Relaxed structures from a DFT study of these cases, among others:
- the reaction HfCl3* + F* + SiCl4(g) → HfCl4* + SiFCl3(g) at a top Hf atom (originally bonded to 6 F) on HfF4(100)
- the etch reaction HfF4(s) + 4 HCl(g) → HfCl4(g) + 4 HF(g) of bulk HfF4 (C2/c)
- the reaction Hf* + 4 F* + 4 SiCl4(g) → Hf vacancy + HfCl4(g) + 4 SiFCl3(g) at a top Hf atom (originally bonded to 6 F) on HfF4(100)
- a top Hf atom (originally bonded to 6 F) carrying 3 Cl (the surface has 3 F fewer) on HfF4(100)
- a top Hf atom (originally bonded to 6 F) carrying 4 Cl (the surface has 4 F fewer) on HfF4(100)
- the reaction Hf* + 4 F* + 4 HCl(g) → Hf vacancy + HfCl4(g) + 4 HF(g) at a top Hf atom (originally bonded to 6 F) on HfF4(100)
- the reaction HfCl3* + F* + HCl(g) → HfCl4* + HF(g) at a top Hf atom (originally bonded to 6 F) on HfF4(100)
- the reaction HfCl4* → Hf vacancy + HfCl4(g) at a top Hf atom (originally bonded to 6 F) on HfF4(100)

They can include metastable forms and reference structures, such as a clean host or a free molecule. Learned potentials proposed many of the starting structures, and made any amorphous part.

A slab (Cl4F124Hf32), relaxed in r2SCAN+rVV10 with the first 54 atoms held:
160
Lattice="12.5099 0 0 -3.1301 12.1119 0 0 0 32.5" pbc="T T F"
F 6.862 3.337 6
F -0.847 4.198 6.009
F -0.958 9.393 6
F 3.844 10.254 6.009
F 12.185 1.041 6.611
F 3.534 3.062 6.595
F 4.365 7.097 6.611
F 8.224 9.118 6.595
F 9.27 5.714 6.898
F 1.45 11.769 6.898
F 7.005 0.626 7.086
F -0.815 6.682 7.086
F 9.272 3.13 7.294
F 1.452 9.186 7.294
Hf 7.364 2.529 7.61
Hf 10.753 4.718 7.566
Hf -0.456 8.585 7.61
Hf 2.933 10.774 7.566
F 1.586 2.205 8.095
F 6.276 8.261 8.095
F 4.196 5.037 8.199
F 8.885 11.093 8.199
F 5.468 2.561 8.308
F 10.158 8.617 8.308
F 11.482 2.902 8.389
F 3.661 8.958 8.389
Hf -0.117 1.059 8.47
Hf 3.429 3.119 8.461
Hf 4.573 7.115 8.47
Hf 8.118 9.175 8.461
F 7.421 4.031 8.985
F -0.319 5.206 9.028
F -0.399 10.087 8.985
F 4.371 11.262 9.028
F 1.973 4.347 9.243
F 6.662 10.404 9.243
F 10.512 0.708 9.254
F 3.602 1.217 9.28
F 8.157 1.512 9.276
F 6.129 6.044 9.302
F 2.691 6.764 9.254
F 8.292 7.274 9.28
F 0.337 7.568 9.277
F -1.691 12.1 9.302
F 9.638 5.04 9.384
F 1.818 11.096 9.384
F 0.243 1.979 10.409
F 4.248 3.604 10.396
Hf 7.881 5.522 10.368
Hf 1.084 5.927 10.354
F 4.932 8.034 10.41
F 8.938 9.661 10.396
Hf 0.06 11.578 10.368
Hf 5.774 11.983 10.354
F 7.169 0.289 11.437
F 6.271 4.614 11.391
F 2.795 5.415 11.415
F -0.653 6.37 11.427
F -1.536 10.665 11.418
F 7.46 11.462 11.423
F 4.664 0.386 11.505
F 2.288 0.938 11.502
F 9.46 1.519 11.501
F 8.65 3.907 11.464
F 0.613 4.214 11.473
F 9.356 6.431 11.517
F 6.971 6.995 11.476
F 1.615 7.55 11.545
F 0.836 9.948 11.452
F 5.299 10.257 11.455
F -0.001 0.386 12.344
Hf 0.919 2.284 12.341
Hf 4.383 4.432 12.312
Hf 5.605 8.333 12.328
F 7.467 9.151 12.339
Hf 9.062 10.478 12.307
F 2.78 3.099 12.356
F 4.699 6.456 12.411
F 5.161 2.57 12.696
F 11.443 2.555 12.743
F 3.601 8.626 12.716
F 9.876 8.612 12.705
F 10.364 4.734 13.046
F 2.515 10.805 13.042
Hf 5.945 0.722 13.123
F 7.561 2.044 13.075
Hf 9.442 2.85 13.114
Hf 10.675 6.753 13.129
Hf 1.616 8.929 13.137
F -0.237 8.087 13.162
F 5.767 4.731 13.857
F 6.498 7.313 13.927
F 0.225 10.27 13.943
F -2.18 10.796 13.916
F 4.057 0.512 14.014
F 9.689 0.939 14.015
F 1.645 1.213 13.972
F 0.941 3.621 14.006
F 8.104 4.151 13.997
F 3.178 4.857 14.026
F -0.218 5.756 14.025
F 8.766 6.54 13.985
F 5.548 9.669 13.952
F 7.82 10.908 14.004
F 1.97 7.02 14.085
F 4.378 11.841 14.063
F 6.064 1.619 15.022
F 10.195 3.179 15.021
Hf 7.203 5.676 15.035
F -1.807 7.547 15.05
F 2.288 9.301 15.059
Hf 6.079 11.307 15.109
Hf -0.721 11.721 15.052
Hf 1.466 5.297 15.176
Cl 4.891 6.383 15.872
F 0.667 0.082 16.065
F 8.95 5.178 16.121
F 0.451 6.952 16.088
F -1.176 9.961 16.117
F 8.32 0.798 16.205
F 2.345 3.697 16.229
F 6.722 4.005 16.173
F 6.847 9.656 16.154
F 0.955 11.247 16.199
F 2.872 1.2 16.279
F -0.096 4.438 16.277
F 4.473 10.487 16.267
F 7.482 12.03 16.421
F 7.528 7.096 16.519
F 2.454 6.015 16.939
Hf 6.882 2.078 16.952
Hf 10.481 4.076 16.974
Hf -0.983 8.095 16.984
Hf 2.537 10.235 17.014
F 11.365 2.22 17.088
F 6.058 0.188 17.157
F 4.851 2.696 17.174
F 9.472 8.606 17.156
F 8.741 2.961 17.281
F 10.857 6.142 17.273
F 3.345 8.378 17.279
F 0.842 9.047 17.354
Hf 12.046 0.353 17.886
Hf 2.955 2.472 17.857
Hf 7.564 8.639 17.865
F 1.06 1.855 18.154
Hf 4.012 6.656 18.235
F 5.628 8.199 18.244
F 7.895 10.546 18.377
F -2.16 11.377 18.515
F 6.831 2.061 18.822
F 10.593 4.076 18.841
Cl 5.889 5.38 18.919
F -1.058 8.134 18.855
F 2.649 10.387 18.874
F 3.596 1.194 19.066
Cl 2.777 4.418 19.287
F 11.189 0.907 19.462
F 8.104 7.87 19.481
Cl 3.196 7.565 20.195

A slab (Cl4F124Hf32), relaxed in r2SCAN+rVV10 with the first 54 atoms held:
160
Lattice="12.5099 0 0 -3.1301 12.1119 0 0 0 32.5" pbc="T T F"
F 6.862 3.337 6
F -0.847 4.198 6.009
F -0.958 9.393 6
F 3.844 10.254 6.009
F 12.185 1.041 6.611
F 3.534 3.062 6.595
F 4.365 7.097 6.611
F 8.224 9.118 6.595
F 9.27 5.714 6.898
F 1.45 11.769 6.898
F 7.005 0.626 7.086
F -0.815 6.682 7.086
F 9.272 3.13 7.294
F 1.452 9.186 7.294
Hf 7.364 2.529 7.61
Hf 10.753 4.718 7.566
Hf -0.456 8.585 7.61
Hf 2.933 10.774 7.566
F 1.586 2.205 8.095
F 6.276 8.261 8.095
F 4.196 5.037 8.199
F 8.885 11.093 8.199
F 5.468 2.561 8.308
F 10.158 8.617 8.308
F 11.482 2.902 8.389
F 3.661 8.958 8.389
Hf -0.117 1.059 8.47
Hf 3.429 3.119 8.461
Hf 4.573 7.115 8.47
Hf 8.118 9.175 8.461
F 7.421 4.031 8.985
F -0.319 5.206 9.028
F -0.399 10.087 8.985
F 4.371 11.262 9.028
F 1.973 4.347 9.243
F 6.662 10.404 9.243
F 10.512 0.708 9.254
F 3.602 1.217 9.28
F 8.157 1.512 9.276
F 6.129 6.044 9.302
F 2.691 6.764 9.254
F 8.292 7.274 9.28
F 0.337 7.568 9.277
F -1.691 12.1 9.302
F 9.638 5.04 9.384
F 1.818 11.096 9.384
F 0.243 1.979 10.409
F 4.248 3.604 10.396
Hf 7.881 5.522 10.368
Hf 1.084 5.927 10.354
F 4.932 8.034 10.41
F 8.938 9.661 10.396
Hf 0.06 11.578 10.368
Hf 5.774 11.983 10.354
F 7.166 0.37 11.409
F 8.676 3.87 11.399
F 6.284 4.598 11.447
F 2.775 5.389 11.429
F -0.654 6.359 11.422
F 0.843 9.933 11.403
F -1.518 10.654 11.412
F 7.455 11.445 11.415
F 4.675 0.411 11.474
F 2.29 0.942 11.498
F 9.433 1.502 11.539
F 0.613 4.204 11.465
F 9.339 6.416 11.538
F 6.972 6.971 11.525
F 1.647 7.553 11.508
F 5.284 10.26 11.454
F 0.001 0.382 12.305
Hf 0.912 2.286 12.344
Hf 4.375 4.424 12.333
F 4.687 6.437 12.348
Hf 5.607 8.319 12.339
Hf 9.082 10.477 12.289
F 2.795 3.085 12.396
F 7.477 9.124 12.356
F 3.614 8.608 12.733
F 9.871 8.613 12.692
F 5.193 2.579 12.781
F 11.431 2.564 12.751
F 2.546 10.803 12.946
F 10.386 4.746 13.041
Hf 5.964 0.696 13.107
Hf 9.425 2.891 13.104
Hf 10.667 6.768 13.143
F -0.253 8.11 13.07
Hf 1.607 8.925 13.065
F 7.554 2.079 13.24
F 8.063 4.351 13.771
F 4.014 0.503 13.895
F 5.613 9.646 13.93
F 0.249 10.258 13.902
F -2.147 10.792 13.901
F 7.879 10.954 13.943
F 4.528 11.817 13.862
F 9.776 1.008 14.025
F 1.604 1.203 13.966
F 0.924 3.627 13.993
F 5.616 4.781 14.006
F 3.149 4.914 14.036
F -0.215 5.804 14.021
F 8.771 6.606 14.069
F 1.92 7.098 14.097
F 6.285 7.216 14.058
F 2.316 9.449 14.946
F 10.025 3.263 15.044
F -1.726 7.602 15.043
Hf 6.161 11.35 15.024
Hf -0.67 11.724 15.023
F 6.047 1.16 15.13
Hf 7.176 5.629 15.073
Hf 1.455 5.295 15.19
F 6.919 3.589 15.817
F 6.968 9.752 16.034
F 0.732 0.052 16.077
F -1.046 9.98 16.116
F 4.527 10.515 16.096
F 1.116 11.31 16.14
F 8.37 0.744 16.187
F 2.916 1.221 16.169
F -0.193 4.473 16.237
F 0.495 6.919 16.179
F 2.223 3.652 16.274
F 8.806 5.155 16.266
F 7.578 7.286 16.276
F 7.551 12.086 16.375
F 3.535 8.246 16.541
F 2.703 5.979 16.657
Hf 2.656 10.131 16.841
Hf 6.913 1.928 16.981
F 4.916 2.538 17.045
Hf 10.435 4.084 17.027
Cl 5.47 5.613 17.032
Hf -0.95 8.11 16.998
F 11.367 2.268 17.08
F 9.535 8.695 17.078
F 10.795 6.196 17.278
F 0.95 9.095 17.289
F 8.752 2.881 17.396
F 3.1 12.039 17.496
Hf 7.597 8.693 17.74
Hf 3.017 2.436 17.82
Hf 12.091 0.386 17.871
F 5.632 8.474 17.956
F 1.094 1.887 18.135
Hf 3.729 7.15 18.267
F 7.936 10.571 18.347
F 3.245 9.349 18.597
F -2.143 11.412 18.552
F 6.757 2.127 18.839
F -1.106 8.334 18.846
F 3.581 0.973 18.858
F 10.618 4.127 18.884
Cl 1.6 6.955 19.226
F 8.033 7.628 19.219
Cl 3.361 4.225 19.309
F 11.209 0.935 19.436
Cl 4.857 7.023 20.3

A slab (Cl4F124Hf32), relaxed in r2SCAN+rVV10 with the first 54 atoms held:
160
Lattice="12.5099 0 0 -3.1301 12.1119 0 0 0 32.5" pbc="T T F"
F 6.862 3.337 6
F -0.847 4.198 6.009
F -0.958 9.393 6
F 3.844 10.254 6.009
F 12.185 1.041 6.611
F 3.534 3.062 6.595
F 4.365 7.097 6.611
F 8.224 9.118 6.595
F 9.27 5.714 6.898
F 1.45 11.769 6.898
F 7.005 0.626 7.086
F -0.815 6.682 7.086
F 9.272 3.13 7.294
F 1.452 9.186 7.294
Hf 7.364 2.529 7.61
Hf 10.753 4.718 7.566
Hf -0.456 8.585 7.61
Hf 2.933 10.774 7.566
F 1.586 2.205 8.095
F 6.276 8.261 8.095
F 4.196 5.037 8.199
F 8.885 11.093 8.199
F 5.468 2.561 8.308
F 10.158 8.617 8.308
F 11.482 2.902 8.389
F 3.661 8.958 8.389
Hf -0.117 1.059 8.47
Hf 3.429 3.119 8.461
Hf 4.573 7.115 8.47
Hf 8.118 9.175 8.461
F 7.421 4.031 8.985
F -0.319 5.206 9.028
F -0.399 10.087 8.985
F 4.371 11.262 9.028
F 1.973 4.347 9.243
F 6.662 10.404 9.243
F 10.512 0.708 9.254
F 3.602 1.217 9.28
F 8.157 1.512 9.276
F 6.129 6.044 9.302
F 2.691 6.764 9.254
F 8.292 7.274 9.28
F 0.337 7.568 9.277
F -1.691 12.1 9.302
F 9.638 5.04 9.384
F 1.818 11.096 9.384
F 0.243 1.979 10.409
F 4.248 3.604 10.396
Hf 7.881 5.522 10.368
Hf 1.084 5.927 10.354
F 4.932 8.034 10.41
F 8.938 9.661 10.396
Hf 0.06 11.578 10.368
Hf 5.774 11.983 10.354
F 7.154 0.295 11.404
F 6.282 4.61 11.434
F 2.772 5.396 11.424
F -0.648 6.392 11.413
F 0.859 9.953 11.433
F 5.3 10.252 11.448
F -1.53 10.646 11.416
F 7.453 11.442 11.414
F 4.66 0.414 11.493
F 2.287 0.918 11.526
F 9.455 1.517 11.513
F 8.651 3.927 11.482
F 0.597 4.207 11.463
F 9.39 6.441 11.459
F 6.982 6.981 11.524
F 1.608 7.56 11.533
F -0.003 0.374 12.305
Hf 0.913 2.272 12.335
F 2.781 3.084 12.349
Hf 4.382 4.44 12.316
F 4.679 6.455 12.337
Hf 5.597 8.33 12.334
Hf 9.061 10.471 12.307
F 7.471 9.127 12.393
F 11.434 2.549 12.743
F 5.164 2.609 12.749
F 3.599 8.64 12.706
F 9.868 8.603 12.733
F 7.545 2.074 13.031
Hf 5.938 0.733 13.096
Hf 9.434 2.866 13.127
F 10.363 4.731 13.056
Hf 10.681 6.745 13.108
Hf 1.614 8.929 13.133
F 2.515 10.821 13.058
F -0.253 8.12 13.192
F 8.685 6.471 13.818
F -0.156 5.756 13.911
F 5.543 9.688 13.925
F 0.25 10.337 13.861
F -2.184 10.786 13.914
F 4.425 11.86 13.94
F 4.017 0.567 13.999
F 9.688 1.006 14.035
F 1.552 1.176 14.016
F 0.946 3.588 13.974
F 5.701 4.846 13.98
F 3.209 4.865 14.002
F 1.984 7.032 14.027
F 6.251 7.283 14.047
F 7.809 10.994 13.959
F 8.09 4.117 14.093
F 6.082 1.536 14.994
F 10.234 3.216 15.048
Hf -0.703 11.703 15.036
Hf 1.482 5.268 15.111
Hf 7.232 5.729 15.063
F -1.794 7.351 15.069
F 2.261 9.296 15.073
Hf 6.051 11.346 15.06
F 7.933 7.468 15.932
F -0.989 9.84 15.975
F 6.921 9.778 16.041
F 0.546 6.877 16.102
F 8.254 0.791 16.158
F 2.317 3.691 16.19
F 6.684 4.031 16.197
F -0.15 4.467 16.183
F 8.93 5.247 16.209
F 4.448 10.483 16.179
F 1.008 11.31 16.19
F -2.462 11.89 16.189
F 2.71 1.169 16.322
F 10.543 0.046 16.404
F 2.857 6.039 16.475
Hf 6.826 2.097 16.936
F 4.79 2.506 16.998
Hf 10.483 4.112 16.982
Hf -0.902 8.047 17.003
Hf 2.566 10.262 17.021
F 11.558 2.259 17.123
Cl 5.749 6.647 17.091
F 9.667 8.673 17.062
F 8.769 2.935 17.197
F 6.117 0.173 17.278
F 0.913 9.036 17.325
F 10.905 6.133 17.399
F 3.421 8.402 17.366
Hf 7.668 8.632 17.648
Hf 11.958 0.399 17.818
Hf 2.854 2.469 17.908
F 8.549 10.525 18.181
F 1.262 0.953 18.388
Hf 3.428 6.663 18.43
F 6.18 9.408 18.541
F 1.381 3.441 18.627
F 6.787 2.271 18.797
F 10.556 3.976 18.843
F -1.077 8.392 18.842
F 8.179 7.366 18.946
F 2.579 10.329 18.892
Cl 4.159 4.407 19.045
F 3.683 1.401 19.22
Cl 1.242 6.497 19.158
F 11.02 0.744 19.399
Cl 4.423 7.593 20.278

A slab (Cl4F124Hf32), relaxed in r2SCAN+rVV10 with the first 54 atoms held:
160
Lattice="12.5099 0 0 -3.1301 12.1119 0 0 0 32.5" pbc="T T F"
F 6.862 3.337 6
F -0.847 4.198 6.009
F -0.958 9.393 6
F 3.844 10.254 6.009
F 12.185 1.041 6.611
F 3.534 3.062 6.595
F 4.365 7.097 6.611
F 8.224 9.118 6.595
F 9.27 5.714 6.898
F 1.45 11.769 6.898
F 7.005 0.626 7.086
F -0.815 6.682 7.086
F 9.272 3.13 7.294
F 1.452 9.186 7.294
Hf 7.364 2.529 7.61
Hf 10.753 4.718 7.566
Hf -0.456 8.585 7.61
Hf 2.933 10.774 7.566
F 1.586 2.205 8.095
F 6.276 8.261 8.095
F 4.196 5.037 8.199
F 8.885 11.093 8.199
F 5.468 2.561 8.308
F 10.158 8.617 8.308
F 11.482 2.902 8.389
F 3.661 8.958 8.389
Hf -0.117 1.059 8.47
Hf 3.429 3.119 8.461
Hf 4.573 7.115 8.47
Hf 8.118 9.175 8.461
F 7.421 4.031 8.985
F -0.319 5.206 9.028
F -0.399 10.087 8.985
F 4.371 11.262 9.028
F 1.973 4.347 9.243
F 6.662 10.404 9.243
F 10.512 0.708 9.254
F 3.602 1.217 9.28
F 8.157 1.512 9.276
F 6.129 6.044 9.302
F 2.691 6.764 9.254
F 8.292 7.274 9.28
F 0.337 7.568 9.277
F -1.691 12.1 9.302
F 9.638 5.04 9.384
F 1.818 11.096 9.384
F 0.243 1.979 10.409
F 4.248 3.604 10.396
Hf 7.881 5.522 10.368
Hf 1.084 5.927 10.354
F 4.932 8.034 10.41
F 8.938 9.661 10.396
Hf 0.06 11.578 10.368
Hf 5.774 11.983 10.354
F 7.164 0.339 11.43
F 8.68 3.889 11.408
F 6.282 4.595 11.449
F 2.778 5.395 11.435
F -0.686 6.365 11.373
F 0.865 9.974 11.447
F -1.523 10.649 11.417
F 7.47 11.455 11.389
F 4.681 0.419 11.479
F 2.288 0.915 11.518
F 9.413 1.513 11.53
F 0.6 4.208 11.461
F 9.32 6.426 11.547
F 6.96 6.964 11.53
F 1.638 7.563 11.497
F 5.3 10.263 11.455
F 0 0.384 12.318
Hf 0.903 2.269 12.335
F 2.773 3.078 12.339
Hf 4.38 4.431 12.338
Hf 5.606 8.325 12.335
F 7.476 9.121 12.347
Hf 9.073 10.479 12.289
F 4.675 6.453 12.375
F 11.405 2.565 12.74
F 3.612 8.646 12.687
F 9.873 8.627 12.712
F 5.15 2.595 12.82
F -0.244 8.113 13.022
Hf 5.946 0.71 13.11
Hf 9.399 2.907 13.117
F 10.376 4.758 13.083
Hf 10.679 6.773 13.106
Hf 1.626 8.906 13.111
F 2.512 10.81 13.073
F 7.519 2.123 13.193
F 8.08 4.419 13.798
F 3.986 0.495 13.906
F -0.151 5.779 13.862
F 5.588 9.663 13.928
F -2.17 10.809 13.928
F 7.831 10.98 13.889
F 4.475 11.838 13.91
F 9.696 1.012 13.986
F 1.596 1.194 14.009
F 0.897 3.576 13.958
F 3.157 4.808 14.025
F 5.642 4.857 14.027
F 1.963 7.013 14.001
F 0.245 10.213 13.954
F 8.78 6.687 14.116
F 6.292 7.277 14.078
F -1.598 7.493 15.001
F 2.343 9.241 15.028
Hf 6.12 11.352 15.023
Hf -0.663 11.699 15.028
F 6.025 1.273 15.09
F 9.986 3.232 15.081
Hf 1.416 5.253 15.087
Hf 7.201 5.734 15.119
F 6.973 3.627 15.791
F 7.066 9.83 16.005
F 10.761 0.13 16.139
F -0.296 4.439 16.097
F 0.549 6.836 16.122
F -1.079 9.953 16.106
F 4.514 10.442 16.149
F 1.113 11.255 16.119
F 0.809 0.052 16.202
F 8.374 0.729 16.221
F 2.036 3.592 16.249
F 2.99 1.165 16.265
F 8.832 5.236 16.308
F 2.814 5.903 16.422
F 7.436 7.376 16.44
F 9.568 8.415 16.82
Hf 6.909 1.979 16.953
F 4.874 2.599 17.022
Hf 10.415 4.108 17.041
Hf -0.905 8.06 16.976
Hf 2.631 10.158 16.965
Cl 5.572 5.501 17.131
F 11.363 2.259 17.226
F 3.334 8.205 17.19
F 10.891 6.146 17.345
F 0.897 9.049 17.255
F 6.181 0.075 17.36
F 8.762 2.891 17.401
Hf 11.956 0.334 17.798
Hf 2.995 2.506 17.771
Hf 7.87 9.027 17.792
F 9.509 10.54 18.035
F 1.197 1.608 18.151
Hf 3.599 6.518 18.335
F 7.265 11.011 18.253
F 3.195 4.367 18.478
Cl 5.621 8.588 18.655
F 6.71 2.259 18.797
F -1.176 8.433 18.789
F 2.703 10.113 18.842
F 10.594 4.12 18.903
Cl 1.366 6.669 19.077
F 3.638 1.566 19.26
F 8.526 8.168 19.32
F 11.658 0.803 19.586
Cl 4.446 6.186 20.468

A slab (Cl4F124Hf32), relaxed in r2SCAN+rVV10 with the first 54 atoms held:
160
Lattice="12.5099 0 0 -3.1301 12.1119 0 0 0 32.5" pbc="T T F"
F 6.862 3.337 6
F -0.847 4.198 6.009
F -0.958 9.393 6
F 3.844 10.254 6.009
F 12.185 1.041 6.611
F 3.534 3.062 6.595
F 4.365 7.097 6.611
F 8.224 9.118 6.595
F 9.27 5.714 6.898
F 1.45 11.769 6.898
F 7.005 0.626 7.086
F -0.815 6.682 7.086
F 9.272 3.13 7.294
F 1.452 9.186 7.294
Hf 7.364 2.529 7.61
Hf 10.753 4.718 7.566
Hf -0.456 8.585 7.61
Hf 2.933 10.774 7.566
F 1.586 2.205 8.095
F 6.276 8.261 8.095
F 4.196 5.037 8.199
F 8.885 11.093 8.199
F 5.468 2.561 8.308
F 10.158 8.617 8.308
F 11.482 2.902 8.389
F 3.661 8.958 8.389
Hf -0.117 1.059 8.47
Hf 3.429 3.119 8.461
Hf 4.573 7.115 8.47
Hf 8.118 9.175 8.461
F 7.421 4.031 8.985
F -0.319 5.206 9.028
F -0.399 10.087 8.985
F 4.371 11.262 9.028
F 1.973 4.347 9.243
F 6.662 10.404 9.243
F 10.512 0.708 9.254
F 3.602 1.217 9.28
F 8.157 1.512 9.276
F 6.129 6.044 9.302
F 2.691 6.764 9.254
F 8.292 7.274 9.28
F 0.337 7.568 9.277
F -1.691 12.1 9.302
F 9.638 5.04 9.384
F 1.818 11.096 9.384
F 0.243 1.979 10.409
F 4.248 3.604 10.396
Hf 7.881 5.522 10.368
Hf 1.084 5.927 10.354
F 4.932 8.034 10.41
F 8.938 9.661 10.396
Hf 0.06 11.578 10.368
Hf 5.774 11.983 10.354
F 7.171 0.31 11.43
F 6.284 4.605 11.424
F 2.778 5.399 11.428
F -0.658 6.36 11.43
F 0.849 9.942 11.418
F -1.53 10.658 11.415
F 7.457 11.452 11.424
F 4.668 0.395 11.497
F 2.286 0.931 11.5
F 9.444 1.517 11.514
F 8.664 3.908 11.451
F 0.608 4.206 11.462
F 9.345 6.43 11.529
F 6.973 6.982 11.514
F 1.636 7.556 11.512
F 5.297 10.255 11.452
F -0.005 0.384 12.336
Hf 0.911 2.274 12.331
Hf 4.384 4.428 12.317
Hf 5.608 8.332 12.336
Hf 9.07 10.476 12.303
F 2.781 3.088 12.359
F 4.693 6.447 12.361
F 7.478 9.134 12.362
F 5.177 2.581 12.724
F 11.425 2.573 12.737
F 3.616 8.616 12.725
F 9.874 8.614 12.711
F 2.539 10.803 13.011
Hf 5.959 0.714 13.121
F 7.557 2.067 13.111
Hf 9.418 2.879 13.123
F 10.344 4.753 13.082
Hf 10.658 6.762 13.138
F -0.243 8.096 13.113
Hf 1.619 8.919 13.093
F 5.595 9.698 13.939
F 0.25 10.276 13.877
F -2.151 10.78 13.906
F 4.053 0.52 13.97
F 9.731 0.96 14
F 1.641 1.202 13.968
F 0.918 3.601 13.971
F 8.052 4.24 13.964
F 5.666 4.79 13.953
F 3.183 4.852 14.026
F -0.211 5.769 14.001
F 8.73 6.61 14.047
F 1.938 7.012 14.049
F 6.326 7.302 14.031
F 7.871 10.93 13.991
F 4.424 11.852 14.026
F 6.062 1.546 15.041
F 10.098 3.201 15.043
F 2.307 9.294 14.992
Hf -0.676 11.703 15.02
Hf 1.459 5.244 15.121
Hf 7.125 5.706 15.11
F -1.697 7.526 15.053
Hf 6.145 11.34 15.094
F 0.709 0.035 16.054
F 6.959 9.705 16.141
F -1.011 9.947 16.092
F 1.08 11.242 16.12
F 8.364 0.832 16.175
F 2.242 3.622 16.211
F 6.724 3.953 16.156
F -0.164 4.427 16.204
F 8.888 5.207 16.185
F 5.362 6.207 16.191
F 0.585 6.821 16.217
F 4.557 10.521 16.206
F 2.913 1.152 16.255
F 7.522 12.067 16.431
F 7.552 7.22 16.489
F 2.85 5.924 16.551
F 3.581 8.312 16.912
Hf 2.646 10.194 16.927
Hf 6.905 2.051 16.961
Hf 10.451 4.105 16.99
Hf -0.862 8.075 16.971
F 9.64 8.697 17.004
F 11.342 2.253 17.073
F 4.87 2.655 17.129
F 6.139 0.141 17.199
F 8.737 2.969 17.343
F 10.866 6.174 17.279
F 0.986 8.994 17.297
Hf 2.985 2.425 17.824
Hf 7.795 8.711 17.833
Hf 12.117 0.433 17.875
Hf 4.16 6.63 17.976
F 1.044 1.99 18.12
F 8.176 10.593 18.356
F -2.001 11.594 18.538
F 6.795 2.076 18.829
F -0.994 8.217 18.829
Cl 5.576 8.762 18.821
F 2.81 10.244 18.787
F 10.63 4.11 18.851
Cl 6.017 5.522 18.954
F 3.567 1.143 19.055
Cl 2.991 4.396 19.157
F 8.499 7.73 19.263
F 11.207 0.927 19.443
Cl 2.731 7.398 19.648
